Relaxed crystal structures

KNiAs (P4/nmm), relaxed in r2SCAN+rVV10:
{"group": "P4/nmm", "origin": 2, "cell": {"a": 4.176, "c": 7.338}, "sites": [["Ni", "2a", 0.75, 0.25, 0], ["As", "2c", 0.25, 0.25, 0.151], ["K", "2c", 0.25, 0.25, 0.6541]]}

KCu4As2 (R-3m), relaxed in r2SCAN+rVV10:
{"group": "R-3m", "cell": {"a": 4.07, "c": 25.623}, "sites": [["K", "3a", 0, 0, 0], ["Cu", "6c", 0, 0, 0.4465], ["Cu", "6c", 0, 0, 0.1454], ["As", "6c", 0, 0, 0.2416]]}

KCu4As2 (R-3m), relaxed in PBEsol:
{"group": "R-3m", "cell": {"a": 4.064, "c": 25.648}, "sites": [["K", "3a", 0, 0, 0], ["Cu", "6c", 0, 0, 0.4471], ["Cu", "6c", 0, 0, 0.1455], ["As", "6c", 0, 0, 0.2413]]}

KAg4As2 (R-3m), relaxed in r2SCAN+rVV10:
{"group": "R-3m", "cell": {"a": 4.481, "c": 26.28}, "sites": [["K", "3a", 0, 0, 0], ["Ag", "6c", 0, 0, 0.4347], ["Ag", "6c", 0, 0, 0.1449], ["As", "6c", 0, 0, 0.2482]]}

KZn2As2 (P-3m1), relaxed in r2SCAN+rVV10:
{"group": "P-3m1", "cell": {"a": 4.04, "c": 8.134}, "sites": [["K", "1a", 0, 0, 0], ["Zn", "2d", "1/3", "2/3", 0.6011], ["As", "2d", "1/3", "2/3", 0.2888]]}

KIr2As2 (I4/mmm), relaxed in r2SCAN+rVV10:
{"group": "I4/mmm", "cell": {"a": 4.009, "c": 13.152}, "sites": [["K", "2a", 0, 0, 0], ["Ir", "4d", 0, 0.5, 0.25], ["As", "4e", 0, 0, 0.3557]]}
